Relaxed surfaces of CsS2Zr3P2Co (R-3m)

Miller indices refer to the conventional cell with roughly a = 3.8 Å, c = 87.0 Å. A slab's termination, or an adsorbate's site, needn't be the most stable one. Unless it was free, the lattice is the bulk crystal's, which may come from another functional.

A (0001) slab (4 Co, 4 Cs, 8 P, 8 S and 12 Zr atoms), relaxed in r2SCAN:
36
Lattice="3.7945 0 0 0 6.5723 0 0 0 45.4191" pbc="T T F"
Cs 0 6.539 8.404
S 0 2.209 10.751
S 1.897 5.451 10.778
Zr 1.897 1.122 12.255
Zr 0 4.348 12.271
P 0 6.566 13.683
P 1.897 3.285 13.751
Zr 0 2.159 15.197
Zr 1.897 5.502 15.198
Co 1.897 3.287 16.568
Co 0 6.566 16.626
P 1.897 1.094 17.009
P 0 4.378 16.998
Zr 0 2.192 18.613
Zr 1.897 5.471 18.621
S 1.897 3.283 20.107
S 0 6.571 20.113
Cs 1.897 1.095 22.71
Cs 0 4.382 22.71
S 0 2.192 25.306
S 1.897 5.48 25.312
Zr 1.897 3.292 26.798
Zr 0 6.571 26.806
P 1.897 1.097 28.41
P 0 4.385 28.421
Co 0 2.197 28.793
Co 1.897 5.476 28.851
Zr 0 0.031 30.222
Zr 1.897 3.261 30.221
P 0 2.197 31.736
P 1.897 5.478 31.668
Zr 0 4.415 33.148
Zr 1.897 1.068 33.164
S 1.897 3.312 34.641
S 0 6.554 34.668
Cs 0 2.224 37.015

A (0001) slab with CoP2S2Zr3 beyond the crystal's formula (4 Co, 3 Cs, 8 P, 8 S and 12 Zr atoms), relaxed in r2SCAN:
35
Lattice="3.7945 0 0 -1.8973 3.2861 0 0 0 69.2837" pbc="T T F"
S 0 0 8.12
Zr 0 2.191 9.5
P 1.897 1.095 11.026
Zr 0 0 12.57
Co 1.897 1.095 14.063
P 0 2.191 14.381
Zr 0 0 16.02
S 1.897 1.095 17.514
Cs 0 2.191 20.092
S 0 0 22.717
Zr 1.897 1.095 24.206
P 0 2.191 25.819
Co 0 0 26.231
Zr 1.897 1.095 27.624
P 0 0 29.094
Zr 0 2.191 30.539
S 1.897 1.095 32.055
Cs 0 0 34.642
S 0 2.191 37.229
Zr 1.897 1.095 38.745
P 0 0 40.19
Zr 0 2.191 41.659
Co 0 0 43.053
P 1.897 1.095 43.465
Zr 0 2.191 45.077
S 0 0 46.567
Cs 1.897 1.095 49.192
S 0 2.191 51.77
Zr 0 0 53.264
P 1.897 1.095 54.903
Co 0 2.191 55.221
Zr 0 0 56.714
P 0 2.191 58.258
Zr 1.897 1.095 59.784
S 0 0 61.164
